Relaxed surfaces of Hf2Zr8MnSb5 (I422)

Miller indices refer to the conventional cell with roughly a = 11.2 Å, c = 5.5 Å. A slab's termination, or an adsorbate's site, needn't be the most stable one. Unless it was free, the lattice is the bulk crystal's, which may come from another functional.

A (110) slab (4 Hf, 2 Mn, 10 Sb and 16 Zr atoms), relaxed in r2SCAN with the first 16 atoms held:
32
Lattice="5.5794 0 0 0 15.7739 0 0 0 22.887" pbc="T T F"
Sb 1.395 3.943 10.056
Sb 4.185 11.83 10.056
Zr 4.224 2.337 10.332
Zr 4.145 5.55 10.332
Zr 1.434 10.224 10.332
Zr 1.355 13.437 10.332
Mn 0 0 11.443
Sb 2.79 0 11.443
Sb 0 7.887 11.443
Mn 2.79 7.887 11.443
Zr 1.355 2.337 12.555
Zr 1.434 5.55 12.555
Zr 4.145 10.224 12.555
Zr 4.224 13.437 12.555
Sb 4.185 3.943 12.831
Sb 1.395 11.83 12.831
Sb 4.196 1.323 7.473
Sb 4.172 6.563 7.473
Hf 2.823 3.94 7.652
Hf 5.543 3.946 7.654
Zr 1.355 1.1 9.005
Zr 1.434 6.787 9.005
Zr 4.123 8.903 9.211
Zr 4.246 14.758 9.211
Zr 1.456 8.903 13.676
Zr 1.333 14.758 13.676
Zr 4.224 1.1 13.882
Zr 4.145 6.787 13.882
Hf 0.036 3.946 15.233
Hf 2.757 3.94 15.235
Sb 1.384 1.323 15.414
Sb 1.408 6.563 15.414

A (110) slab (4 Hf, 2 Mn, 10 Sb and 16 Zr atoms), relaxed in r2SCAN with the first 18 atoms held:
32
Lattice="5.5794 0 0 0 15.7739 0 0 0 22.887" pbc="T T F"
Sb 4.196 1.323 6.223
Sb 4.172 6.563 6.223
Hf 2.823 3.94 6.402
Hf 5.543 3.946 6.404
Zr 1.355 1.1 7.755
Zr 1.434 6.787 7.755
Zr 4.123 8.903 7.961
Zr 4.246 14.758 7.961
Sb 1.395 3.943 8.806
Sb 4.185 11.83 8.806
Zr 4.224 2.337 9.082
Zr 4.145 5.55 9.082
Zr 1.434 10.224 9.082
Zr 1.355 13.437 9.082
Mn 0 0 10.193
Sb 2.79 0 10.193
Sb 0 7.887 10.193
Mn 2.79 7.887 10.193
Zr 4.076 10.153 11.239
Zr 4.292 13.505 11.24
Zr 1.361 2.35 11.294
Zr 1.428 5.537 11.296
Sb 4.185 3.944 11.499
Sb 1.396 11.83 11.785
Zr 1.427 8.887 12.437
Zr 1.36 14.776 12.436
Zr 4.228 1.122 12.623
Zr 4.14 6.767 12.621
Hf 0.029 3.946 13.925
Hf 2.76 3.942 13.924
Sb 1.386 1.337 14.161
Sb 1.404 6.553 14.162

A (110) slab with F added as an adsorbate (1 F, 4 Hf, 2 Mn, 10 Sb and 16 Zr atoms), relaxed in r2SCAN with the first 18 atoms held:
33
Lattice="5.5794 0 0 0 15.7739 0 0 0 22.887" pbc="T T F"
Sb 4.196 1.323 6.223
Sb 4.172 6.563 6.223
Hf 2.823 3.94 6.402
Hf 5.543 3.946 6.404
Zr 1.355 1.1 7.755
Zr 1.434 6.787 7.755
Zr 4.123 8.903 7.961
Zr 4.246 14.758 7.961
Sb 1.395 3.943 8.806
Sb 4.185 11.83 8.806
Zr 4.224 2.337 9.082
Zr 4.145 5.55 9.082
Zr 1.434 10.224 9.082
Zr 1.355 13.437 9.082
Mn 0 0 10.193
Sb 2.79 0 10.193
Sb 0 7.887 10.193
Mn 2.79 7.887 10.193
Zr 4.072 10.152 11.231
Zr 4.296 13.506 11.234
Zr 1.358 2.353 11.281
Zr 1.429 5.535 11.282
Sb 4.184 3.944 11.558
Sb 1.398 11.83 11.787
Zr 1.41 8.888 12.433
Zr 1.376 14.773 12.432
Zr 4.249 1.095 12.577
Zr 4.114 6.795 12.571
Sb 1.427 1.365 14.117
Hf 5.552 3.902 14.057
Hf 2.811 3.984 14.054
Sb 1.358 6.523 14.117
F 4.182 3.95 15.674
